Relaxed structures from a DFT study of these cases:
- isopropoxodimethylaluminium adsorbed on a full inhibitor layer of acetic acid (bound by AcOH → C2H3O2* + ½ H2; 6.7 per nm²) on bare Cu(111)
- the reaction [C2H3O2]* + AlMe2(OiPr) → Me* + [C2H3O2]AlMe(OiPr)* (AlMe2(OiPr) = isopropoxodimethylaluminium) at a full inhibitor layer of acetic acid (bound by AcOH → C2H3O2* + ½ H2; 6.7 per nm²) on bare Cu(111)
- the reaction AlMe2(OiPr) → AlMe(OiPr)* + Me* (AlMe2(OiPr) = isopropoxodimethylaluminium) at a full inhibitor layer of acetic acid (bound by AcOH → C2H3O2* + ½ H2; 6.7 per nm²) on bare Cu(111)
- the reaction AlMe2(OiPr) → C5H12AlO* + H* (by C-H scission; AlMe2(OiPr) = isopropoxodimethylaluminium) at a full inhibitor layer of acetic acid (bound by AcOH → C2H3O2* + ½ H2; 6.7 per nm²) on bare Cu(111)
- isopropoxodimethylaluminium adsorbed on a full inhibitor layer of acetic acid (bound by AcOH → C2H3O2* + ½ H2; 6.7 per nm²), less one molecule per cell, on bare Cu(111)
- the reaction [C2H3O2]* + AlMe2(OiPr) → Me* + [C2H3O2]AlMe(OiPr)* (AlMe2(OiPr) = isopropoxodimethylaluminium) at a full inhibitor layer of acetic acid (bound by AcOH → C2H3O2* + ½ H2; 6.7 per nm²), less one molecule per cell, on bare Cu(111)
- the reaction AlMe2(OiPr) → AlMe(OiPr)* + Me* (AlMe2(OiPr) = isopropoxodimethylaluminium) at a full inhibitor layer of acetic acid (bound by AcOH → C2H3O2* + ½ H2; 6.7 per nm²), less one molecule per cell, on bare Cu(111)
- the reaction AlMe2(OiPr) → C5H12AlO* + H* (by C-H scission; AlMe2(OiPr) = isopropoxodimethylaluminium) at a full inhibitor layer of acetic acid (bound by AcOH → C2H3O2* + ½ H2; 6.7 per nm²), less one molecule per cell, on bare Cu(111)

They can include metastable forms and reference structures, such as a clean host or a free molecule. Learned potentials proposed many of the starting structures, and made any amorphous part.

A slab (AlC23Cu108H40O19), relaxed in r2SCAN+rVV10 with the first 54 atoms held:
191
Lattice="13.0813 0 0 -6.5407 11.3288 0 0 0 27.5" pbc="T T F"
Cu 2.907 0 6
Cu 7.267 0 6
Cu 11.628 0 6
Cu 0.727 1.259 6
Cu 5.087 1.259 6
Cu 9.448 1.259 6
Cu -1.454 2.518 6
Cu 2.907 2.518 6
Cu 7.267 2.518 6
Cu 0.727 3.776 6
Cu 5.087 3.776 6
Cu 9.448 3.776 6
Cu -1.454 5.035 6
Cu 2.907 5.035 6
Cu 7.267 5.035 6
Cu -3.634 6.294 6
Cu 0.727 6.294 6
Cu 5.087 6.294 6
Cu -1.454 7.553 6
Cu 2.907 7.553 6
Cu 7.267 7.553 6
Cu -3.634 8.811 6
Cu 0.727 8.811 6
Cu 5.087 8.811 6
Cu -5.814 10.07 6
Cu -1.453 10.07 6
Cu 2.907 10.07 6
Cu 1.454 0 8.055
Cu 5.814 0 8.055
Cu 10.174 0 8.055
Cu -0.727 1.259 8.055
Cu 3.634 1.259 8.055
Cu 7.994 1.259 8.055
Cu 1.454 2.518 8.055
Cu 5.814 2.518 8.055
Cu 10.174 2.518 8.055
Cu -0.727 3.776 8.055
Cu 3.634 3.776 8.055
Cu 7.994 3.776 8.055
Cu -2.907 5.035 8.055
Cu 1.454 5.035 8.055
Cu 5.814 5.035 8.055
Cu -0.727 6.294 8.055
Cu 3.634 6.294 8.055
Cu 7.994 6.294 8.055
Cu -2.907 7.553 8.055
Cu 1.454 7.553 8.055
Cu 5.814 7.553 8.055
Cu -5.087 8.811 8.055
Cu -0.727 8.811 8.055
Cu 3.634 8.811 8.055
Cu -2.907 10.07 8.055
Cu 1.454 10.07 8.055
Cu 5.814 10.07 8.055
Cu 6.507 1.239 10.087
Cu 10.884 1.245 10.094
Cu 2.175 1.251 10.126
Cu -0.014 2.493 10.144
Cu 4.352 2.502 10.127
Cu 8.717 2.498 10.082
Cu 6.545 3.74 10.089
Cu 10.89 3.744 10.146
Cu 2.148 3.754 10.089
Cu -0.022 5 10.121
Cu 4.357 5.014 10.096
Cu 8.693 5.005 10.084
Cu -2.184 6.271 10.072
Cu 2.171 6.27 10.122
Cu 6.524 6.28 10.128
Cu -0.011 7.529 10.058
Cu 4.347 7.536 10.147
Cu 8.692 7.557 10.083
Cu -2.205 8.795 10.137
Cu 2.182 8.787 10.089
Cu -0.037 10.042 10.059
Cu 4.337 10.033 10.114
Cu -2.214 11.31 10.139
Cu 2.18 11.298 10.089
Cu 6.55 11.295 10.117
Cu 6.528 8.785 10.165
Cu -4.382 10.047 10.18
Cu 9.435 6.268 12.001
Cu 0.71 8.808 12.021
Cu 0.702 11.265 12.02
Cu 9.433 1.223 12.111
Cu 7.286 2.406 12.1
Cu 2.912 2.537 12.121
Cu 5.15 3.74 12.101
Cu 9.411 3.775 12.132
Cu -1.524 5.003 12.148
Cu 2.898 5.014 12.091
Cu 7.26 4.986 12.125
Cu 0.708 6.282 12.099
Cu -1.45 7.53 12.092
Cu 5.062 11.312 12.06
Cu 2.885 0.002 12.2
Cu 0.718 1.236 12.153
Cu 5.062 1.242 12.183
Cu 11.597 2.447 12.206
Cu 0.674 3.771 12.172
Cu 5.04 6.303 12.155
Cu 2.848 7.529 12.164
Cu 7.285 7.494 12.184
Cu -3.624 8.789 12.197
Cu 5.056 8.822 12.175
Cu 7.237 10.046 12.238
Cu -1.463 10.06 12.164
Cu 2.863 10.068 12.185
O 3.113 3.783 13.811
O 6.205 4.225 13.832
O -0.318 7.112 13.779
O 8.18 1.822 13.905
O 1.885 0.908 13.989
H -0.585 1.557 13.985
O -0.806 10.251 14.026
O 9.107 3.847 14.103
O -1.577 5.305 14.129
O 5.016 6.095 14.133
O 7.82 6.963 14.076
O 2.512 7.662 14.088
O -3.376 8.178 14.091
O 5.088 8.925 14.125
O 2.417 9.909 14.116
O 5.278 1.118 14.155
O 0.914 3.9 14.176
O 7.115 9.856 14.222
H 10.726 1.374 14.391
H -1.596 3.066 14.361
C 11.621 1.989 14.494
C -0.817 6.208 14.546
C 5.699 0.034 14.641
C 8.63 2.8 14.599
C 2.095 3.888 14.59
C 5.646 5.115 14.573
C -4.205 7.39 14.63
C 2.424 8.773 14.677
C 6.122 9.273 14.748
H -3.237 10.371 15.056
C 1.815 0.582 15.208
C -3.687 11.019 15.804
H -3.322 5.938 15.861
C 6.232 0.028 16.045
O 0.948 1.041 16.017
C -0.438 6.259 15.988
H 0.645 6.362 16.049
C -3.876 6.871 16.003
H 0.779 11.3 15.973
C 8.612 2.649 16.09
C 2.379 4.032 16.051
C 5.797 4.93 16.052
H 3.62 0.332 16.244
H 2.852 5.007 16.198
H 6.619 7.899 16.238
C 2.266 8.738 16.172
C 6.198 8.905 16.202
Al -0.724 1.701 16.343
H 5.443 3.937 16.328
H 6.86 4.979 16.294
H 9.035 1.681 16.358
H 7.577 2.659 16.434
H 3.098 3.271 16.357
H -0.873 7.154 16.44
H 1.199 8.681 16.394
H -0.761 5.358 16.504
H -3.251 7.579 16.544
H 5.952 0.934 16.578
H 9.176 3.447 16.568
H 1.463 3.951 16.632
H 5.252 5.696 16.599
H 8.305 6.646 16.569
H 2.75 7.851 16.578
H 5.206 8.871 16.643
H 2.665 9.639 16.632
H -4.123 10.427 16.606
H -0.658 10.472 16.577
H 4.331 10.954 16.599
H 6.838 9.587 16.757
C 11.305 0.339 17.306
O -0.541 3.152 17.292
H 10.47 0.807 17.838
H 5.325 11.094 18.05
C -0.608 3.169 18.704
H -1.892 4.906 18.72
H -0.169 5.274 18.89
H 0.954 1.69 18.957
H -1.403 2.488 19.047
H 1.52 3.365 19.027
C -0.957 4.572 19.176
C 0.707 2.693 19.313
H -1.069 4.604 20.262
H 0.649 2.667 20.404

A slab (AlC23Cu108H40O19), relaxed in r2SCAN+rVV10 with the first 54 atoms held:
191
Lattice="13.0813 0 0 -6.5407 11.3288 0 0 0 27.5" pbc="T T F"
Cu 2.907 0 6
Cu 7.267 0 6
Cu 11.628 0 6
Cu 0.727 1.259 6
Cu 5.087 1.259 6
Cu 9.448 1.259 6
Cu -1.454 2.518 6
Cu 2.907 2.518 6
Cu 7.267 2.518 6
Cu 0.727 3.776 6
Cu 5.087 3.776 6
Cu 9.448 3.776 6
Cu -1.454 5.035 6
Cu 2.907 5.035 6
Cu 7.267 5.035 6
Cu -3.634 6.294 6
Cu 0.727 6.294 6
Cu 5.087 6.294 6
Cu -1.454 7.553 6
Cu 2.907 7.553 6
Cu 7.267 7.553 6
Cu -3.634 8.811 6
Cu 0.727 8.811 6
Cu 5.087 8.811 6
Cu -5.814 10.07 6
Cu -1.453 10.07 6
Cu 2.907 10.07 6
Cu 1.454 0 8.055
Cu 5.814 0 8.055
Cu 10.174 0 8.055
Cu -0.727 1.259 8.055
Cu 3.634 1.259 8.055
Cu 7.994 1.259 8.055
Cu 1.454 2.518 8.055
Cu 5.814 2.518 8.055
Cu 10.174 2.518 8.055
Cu -0.727 3.776 8.055
Cu 3.634 3.776 8.055
Cu 7.994 3.776 8.055
Cu -2.907 5.035 8.055
Cu 1.454 5.035 8.055
Cu 5.814 5.035 8.055
Cu -0.727 6.294 8.055
Cu 3.634 6.294 8.055
Cu 7.994 6.294 8.055
Cu -2.907 7.553 8.055
Cu 1.454 7.553 8.055
Cu 5.814 7.553 8.055
Cu -5.087 8.811 8.055
Cu -0.727 8.811 8.055
Cu 3.634 8.811 8.055
Cu -2.907 10.07 8.055
Cu 1.454 10.07 8.055
Cu 5.814 10.07 8.055
Cu 6.516 1.234 10.096
Cu 2.177 1.259 10.118
Cu 10.883 1.251 10.102
Cu -0.011 2.502 10.138
Cu 4.357 2.509 10.119
Cu 8.723 2.503 10.082
Cu 6.55 3.743 10.082
Cu 2.152 3.762 10.083
Cu 10.897 3.752 10.147
Cu -0.017 5.007 10.12
Cu 4.365 5.024 10.093
Cu 8.7 5.009 10.083
Cu -2.18 6.275 10.074
Cu 2.176 6.281 10.116
Cu 6.53 6.287 10.127
Cu -0.008 7.533 10.053
Cu 4.356 7.539 10.15
Cu 8.7 7.561 10.083
Cu -2.199 8.8 10.126
Cu 2.192 8.796 10.087
Cu -0.023 10.047 10.056
Cu 4.343 10.038 10.112
Cu -2.213 11.323 10.13
Cu 2.171 11.303 10.113
Cu 6.552 11.299 10.111
Cu 6.536 8.791 10.162
Cu -4.376 10.054 10.178
Cu 9.443 6.272 12.006
Cu 0.725 8.791 12.011
Cu 0.718 1.243 12.133
Cu 9.432 1.229 12.128
Cu 7.288 2.416 12.091
Cu 2.905 2.547 12.11
Cu 5.153 3.753 12.091
Cu 9.426 3.779 12.13
Cu 2.908 5.028 12.078
Cu 7.272 4.99 12.113
Cu 0.715 6.286 12.097
Cu -1.444 7.541 12.088
Cu -1.474 10.068 12.126
Cu 0.692 11.249 12.072
Cu 5.067 11.317 12.06
Cu 2.89 0.013 12.202
Cu 5.052 1.27 12.178
Cu 11.609 2.455 12.212
Cu 0.683 3.779 12.172
Cu -1.513 5.014 12.16
Cu 5.053 6.308 12.171
Cu 2.861 7.534 12.166
Cu 7.3 7.502 12.181
Cu -3.611 8.799 12.196
Cu 5.075 8.822 12.175
Cu 2.882 10.067 12.187
Cu 7.246 10.056 12.236
O 3.146 3.769 13.79
O 6.253 4.22 13.809
O -0.323 7.153 13.781
O -0.424 10.474 13.837
O 8.258 1.785 13.895
O 1.944 0.91 13.967
H -0.466 1.65 13.991
O 9.15 3.824 14.105
O -1.55 5.327 14.143
O 7.848 6.979 14.077
O 2.533 7.672 14.092
O -3.353 8.203 14.1
O 5.144 8.886 14.124
O 2.54 9.922 14.133
O 5.276 1.19 14.189
O 0.955 3.941 14.175
O 5.045 6.068 14.157
O 7.137 9.887 14.226
H 10.873 1.303 14.406
H -1.598 3.051 14.389
C 11.714 1.991 14.522
C 5.855 0.154 14.587
C 8.69 2.769 14.595
C 2.14 3.929 14.576
C 5.694 5.092 14.573
C -0.799 6.24 14.552
C -4.181 7.412 14.636
C 2.508 8.786 14.688
C 6.164 9.27 14.749
H -3.106 10.428 14.995
C 1.909 0.601 15.191
C -3.596 11.017 15.766
H -3.318 5.957 15.881
C 6.308 0.026 16.009
O 1.079 1.088 16.022
C 2.448 4.147 16.021
C 5.876 4.879 16.044
C -0.402 6.3 15.991
H 0.677 6.448 16.037
C -3.861 6.898 16.013
H 0.856 11.281 15.998
C 8.669 2.612 16.085
H 2.905 5.137 16.108
H 6.539 7.855 16.238
C 2.383 8.747 16.186
C 6.237 8.903 16.204
H 3.675 0.309 16.287
H 3.186 3.414 16.349
H 5.54 3.874 16.303
H 6.943 4.934 16.266
Al -0.596 1.742 16.364
H 9.168 1.68 16.355
H 7.636 2.542 16.424
H 1.321 8.702 16.437
H -0.622 10.428 16.432
H -0.68 5.384 16.506
H -0.869 7.174 16.453
H -4.058 10.36 16.501
H 5.994 0.877 16.609
H 9.167 3.452 16.565
H 1.544 4.079 16.62
H 5.333 5.622 16.623
H 8.316 6.69 16.58
H -3.229 7.6 16.552
H 2.865 7.854 16.582
H 2.803 9.644 16.638
H 5.258 8.98 16.667
H 6.958 9.514 16.742
H 4.411 11.035 16.736
O -0.4 3.216 17.27
C 11.466 0.407 17.4
H 10.693 0.901 18
H 5.526 11.142 18.096
H -1.974 4.967 18.504
H 10.364 3.363 18.604
C -0.558 3.346 18.666
H 0.601 5.162 18.781
H 1.547 3.686 19.027
C -1.905 3.985 18.982
H -0.537 2.353 19.147
C 0.59 4.168 19.236
H -2.043 4.114 20.059
H 0.492 4.285 20.318

A slab (C18Cu108H27O18), relaxed in r2SCAN+rVV10 with the first 54 atoms held:
171
Lattice="13.0813 0 0 -6.5407 11.3288 0 0 0 25" pbc="T T F"
Cu 2.907 0 6
Cu 7.267 0 6
Cu 11.628 0 6
Cu 0.727 1.259 6
Cu 5.087 1.259 6
Cu 9.448 1.259 6
Cu -1.454 2.518 6
Cu 2.907 2.518 6
Cu 7.267 2.518 6
Cu 0.727 3.776 6
Cu 5.087 3.776 6
Cu 9.448 3.776 6
Cu -1.454 5.035 6
Cu 2.907 5.035 6
Cu 7.267 5.035 6
Cu -3.634 6.294 6
Cu 0.727 6.294 6
Cu 5.087 6.294 6
Cu -1.454 7.553 6
Cu 2.907 7.553 6
Cu 7.267 7.553 6
Cu -3.634 8.811 6
Cu 0.727 8.811 6
Cu 5.087 8.811 6
Cu -5.814 10.07 6
Cu -1.453 10.07 6
Cu 2.907 10.07 6
Cu 1.454 0 8.056
Cu 5.814 0 8.056
Cu 10.174 0 8.056
Cu -0.727 1.259 8.056
Cu 3.634 1.259 8.056
Cu 7.994 1.259 8.056
Cu 1.454 2.518 8.056
Cu 5.814 2.518 8.056
Cu 10.174 2.518 8.056
Cu -0.727 3.776 8.056
Cu 3.634 3.776 8.056
Cu 7.994 3.776 8.056
Cu -2.907 5.035 8.056
Cu 1.454 5.035 8.056
Cu 5.814 5.035 8.056
Cu -0.727 6.294 8.056
Cu 3.634 6.294 8.056
Cu 7.994 6.294 8.056
Cu -2.907 7.553 8.056
Cu 1.454 7.553 8.056
Cu 5.814 7.553 8.056
Cu -5.087 8.811 8.056
Cu -0.727 8.811 8.056
Cu 3.634 8.811 8.056
Cu -2.907 10.07 8.056
Cu 1.454 10.07 8.056
Cu 5.814 10.07 8.056
Cu 8.724 2.5 10.047
Cu 10.904 1.23 10.061
Cu 2.153 1.251 10.091
Cu 6.544 1.251 10.072
Cu 0.023 2.517 10.111
Cu 4.35 2.492 10.107
Cu 2.183 3.772 10.138
Cu 6.524 3.768 10.12
Cu 10.894 3.781 10.089
Cu 4.356 5.014 10.099
Cu 8.697 5.01 10.085
Cu -2.169 6.274 10.093
Cu 8.7 7.545 10.077
Cu -2.189 8.779 10.126
Cu 2.152 8.778 10.102
Cu 6.532 8.781 10.133
Cu -0.027 10.041 10.119
Cu 4.359 10.028 10.093
Cu -4.37 10.077 10.084
Cu -2.191 11.307 10.089
Cu 2.149 11.298 10.089
Cu 6.521 11.301 10.129
Cu -0.005 5.024 10.158
Cu 2.17 6.291 10.159
Cu 6.527 6.273 10.157
Cu -0.016 7.525 10.179
Cu 4.343 7.546 10.161
Cu 9.452 1.222 12.04
Cu 11.617 2.493 12.037
Cu 9.418 6.264 12.022
Cu 2.911 0.039 12.094
Cu 5.159 1.222 12.08
Cu 2.911 2.483 12.129
Cu 7.317 2.492 12.067
Cu 5.107 3.68 12.143
Cu 9.459 3.723 12.086
Cu 2.935 5.011 12.144
Cu -3.683 8.809 12.077
Cu -1.528 10.026 12.137
Cu 2.879 10.072 12.063
Cu 7.27 10.059 12.13
Cu 0.742 11.318 12.138
Cu 5.019 11.323 12.124
Cu 0.642 1.219 12.153
Cu 0.739 3.74 12.19
Cu -1.498 4.973 12.173
Cu 7.274 5.004 12.205
Cu 0.717 6.269 12.225
Cu 5.072 6.267 12.151
Cu -1.522 7.502 12.205
Cu 7.263 7.473 12.19
Cu 2.886 7.614 12.204
Cu 0.674 8.823 12.169
Cu 5.118 8.808 12.211
O 6.238 0.676 13.847
O 8.56 2.833 13.786
O -4.608 9.572 13.813
O 2.943 1.294 13.854
O 3.98 5.569 13.857
O 4.407 11.209 14.03
O 1.071 3.867 14.14
O -1.961 5.013 14.118
O -2.119 7.256 14.098
O 2.831 8.086 14.137
O 0.811 9.059 14.117
O -1.714 10.285 14.107
O 0.743 1.008 14.152
O 4.98 3.598 14.179
O 7.566 4.786 14.215
O 0.759 6.086 14.205
O 7.666 7.519 14.171
O 5.435 9.224 14.164
C 1.896 1.197 14.591
C 8.058 3.703 14.589
C 4.569 4.701 14.596
C -4.971 8.609 14.581
C -0.989 11.188 14.566
C 0.908 4.963 14.75
C -2.175 6.131 14.67
C 1.819 8.573 14.702
C 4.926 10.251 14.679
C 5.64 0.065 16.049
C 8.06 3.331 16.041
C 4.821 5.113 16.016
H 5.75 5.691 15.999
C -4.804 8.855 16.05
C 2.126 1.311 16.068
C -2.586 6.115 16.118
H 9.404 6.179 16.14
H 7.288 2.569 16.175
C 1.799 8.616 16.208
H -3.739 8.997 16.248
C 4.958 10.4 16.176
H 6.69 0.092 16.343
H 5.203 1.038 16.286
H 2.735 2.194 16.261
H 9.019 2.887 16.307
C 0.896 4.891 16.255
H -5.317 9.781 16.311
H 2.692 0.439 16.403
H 4.026 5.764 16.374
H 5.769 11.093 16.416
H 1.904 9.651 16.538
H 4.032 10.855 16.523
H 1.185 1.375 16.609
H 0.214 4.099 16.568
H 1.893 4.622 16.609
H -2.279 5.189 16.599
H -2.183 6.982 16.64
H 2.607 8.021 16.628
H 7.885 8.03 16.639
H 0.831 8.258 16.558
H -1.422 10.604 16.585
H 4.957 4.247 16.663
H 7.836 4.189 16.67
H 0.603 5.842 16.693
H 5.134 9.446 16.667

A slab (AlC23Cu108H40O19), relaxed in r2SCAN+rVV10 with the first 54 atoms held:
191
Lattice="13.0813 0 0 -6.5407 11.3288 0 0 0 27.5" pbc="T T F"
Cu 2.907 0 6
Cu 7.267 0 6
Cu 11.628 0 6
Cu 0.727 1.259 6
Cu 5.087 1.259 6
Cu 9.448 1.259 6
Cu -1.454 2.518 6
Cu 2.907 2.518 6
Cu 7.267 2.518 6
Cu 0.727 3.776 6
Cu 5.087 3.776 6
Cu 9.448 3.776 6
Cu -1.454 5.035 6
Cu 2.907 5.035 6
Cu 7.267 5.035 6
Cu -3.634 6.294 6
Cu 0.727 6.294 6
Cu 5.087 6.294 6
Cu -1.454 7.553 6
Cu 2.907 7.553 6
Cu 7.267 7.553 6
Cu -3.634 8.811 6
Cu 0.727 8.811 6
Cu 5.087 8.811 6
Cu -5.814 10.07 6
Cu -1.453 10.07 6
Cu 2.907 10.07 6
Cu 1.454 0 8.055
Cu 5.814 0 8.055
Cu 10.174 0 8.055
Cu -0.727 1.259 8.055
Cu 3.634 1.259 8.055
Cu 7.994 1.259 8.055
Cu 1.454 2.518 8.055
Cu 5.814 2.518 8.055
Cu 10.174 2.518 8.055
Cu -0.727 3.776 8.055
Cu 3.634 3.776 8.055
Cu 7.994 3.776 8.055
Cu -2.907 5.035 8.055
Cu 1.454 5.035 8.055
Cu 5.814 5.035 8.055
Cu -0.727 6.294 8.055
Cu 3.634 6.294 8.055
Cu 7.994 6.294 8.055
Cu -2.907 7.553 8.055
Cu 1.454 7.553 8.055
Cu 5.814 7.553 8.055
Cu -5.087 8.811 8.055
Cu -0.727 8.811 8.055
Cu 3.634 8.811 8.055
Cu -2.907 10.07 8.055
Cu 1.454 10.07 8.055
Cu 5.814 10.07 8.055
Cu 2.159 11.31 10.046
Cu 10.887 1.236 10.066
Cu 6.517 1.261 10.128
Cu 0.011 2.505 10.081
Cu 8.711 2.488 10.076
Cu 2.165 3.744 10.113
Cu 6.537 3.776 10.126
Cu 10.883 3.772 10.095
Cu -0.017 5.03 10.147
Cu 4.366 5.006 10.101
Cu 8.708 5.019 10.09
Cu -2.181 6.293 10.099
Cu 2.158 6.264 10.071
Cu -0.008 7.538 10.145
Cu 4.361 7.516 10.095
Cu 8.698 7.553 10.115
Cu 2.166 8.809 10.087
Cu 6.52 8.795 10.094
Cu -0.014 10.049 10.131
Cu -4.336 10.051 10.124
Cu 4.344 10.052 10.077
Cu -6.535 11.319 10.078
Cu 2.197 1.254 10.152
Cu 4.345 2.499 10.193
Cu 6.531 6.29 10.155
Cu -2.187 8.789 10.169
Cu -2.186 11.317 10.157
Cu 2.881 7.52 12.03
Cu 7.329 0.016 12.101
Cu 0.684 1.225 12.139
Cu 9.493 1.185 12.091
Cu 7.292 2.531 12.129
Cu 11.607 2.45 12.051
Cu 0.647 3.718 12.134
Cu 9.443 3.696 12.1
Cu -1.525 4.977 12.144
Cu 2.903 5.006 12.055
Cu 9.43 6.285 12.063
Cu 5.019 8.834 12.093
Cu 2.885 10.101 12.11
Cu 7.235 10.076 12.063
Cu 5.12 11.312 12.1
Cu 5.121 1.242 12.231
Cu 5.122 3.76 12.169
Cu 7.295 5.111 12.168
Cu 0.764 6.234 12.182
Cu 5.033 6.271 12.18
Cu -1.429 7.492 12.192
Cu 7.195 7.611 12.18
Cu -3.651 8.774 12.206
Cu 0.759 8.788 12.168
Cu -1.433 10.043 12.168
Cu -3.687 11.326 12.187
Cu 2.867 2.544 12.267
C 8.781 0.108 13.773
O 8.444 3.125 13.862
O 4.263 8.735 13.947
O -2.198 5.136 14.016
O 0.5 3.727 14.085
O 5.32 3.864 14.117
O 4.629 5.998 14.106
O 1.413 6.415 14.086
O 7.078 8.087 14.122
O 1.198 8.646 14.099
O -1.197 10.121 14.093
O 2.855 0.065 14.154
H 7.784 0.332 14.163
H 9.421 0.909 14.166
O 5.535 1.029 14.168
O 2.639 3.066 14.226
O 7.778 5.238 14.158
O -1.347 7.203 14.153
O -3.801 8.497 14.162
H 2.551 10.494 14.228
C 8.116 4.118 14.603
C 1.558 3.493 14.725
C 4.946 4.921 14.685
C -1.841 6.171 14.662
C 1.319 7.532 14.671
C 8.172 8.299 14.722
C -0.991 11.204 14.691
O 0.855 0.755 14.802
O 5.222 10.547 14.752
C 4.692 9.388 14.914
C 2.094 0.468 15.036
H 11.21 2.691 14.986
Al 12.439 0.532 15.781
C 11.245 2.062 15.881
H 10.226 1.704 16.069
C 8.146 3.872 16.08
C -0.603 11.101 16.146
C 1.501 3.759 16.206
C 4.878 4.927 16.19
C -2.055 6.132 16.151
C 1.341 7.52 16.176
H 4.422 7.749 16.213
C 8.13 8.337 16.228
H 0.468 10.877 16.178
H 3.519 1.328 16.3
H 7.493 3.025 16.299
H 1.317 4.825 16.34
H -3.112 5.947 16.344
C 4.516 8.829 16.289
C 2.673 0.648 16.409
H 9.16 3.59 16.367
H 3.911 5.321 16.504
H 0.485 6.946 16.528
H 2.245 7.024 16.53
H 0.651 3.226 16.636
H 5.028 3.929 16.595
H 7.824 4.749 16.636
H -1.495 5.295 16.575
H 5.648 5.602 16.571
H -1.759 7.071 16.612
H 7.595 7.46 16.598
H -3.945 8.371 16.64
H 1.283 8.53 16.576
H 7.578 9.222 16.559
H -1.129 10.273 16.62
H 5.762 0.707 16.676
H 11.499 2.722 16.719
H 2.42 3.473 16.709
H 3.593 9.244 16.705
H -3.486 11.016 16.755
H 5.331 9.134 16.94
H 1.954 1.03 17.125
O 6.359 11.144 17.289
H 10.693 0.763 18.451
C 12.802 0.305 18.605
H 0.023 1.369 18.635
C 11.367 0.211 19.109
H 4.512 10.493 19.128
H -4.844 10.932 19.132
H 6.934 9.785 19.467
C -5.871 10.843 19.492
H 11.273 0.618 20.119
H -5.91 11.189 20.527
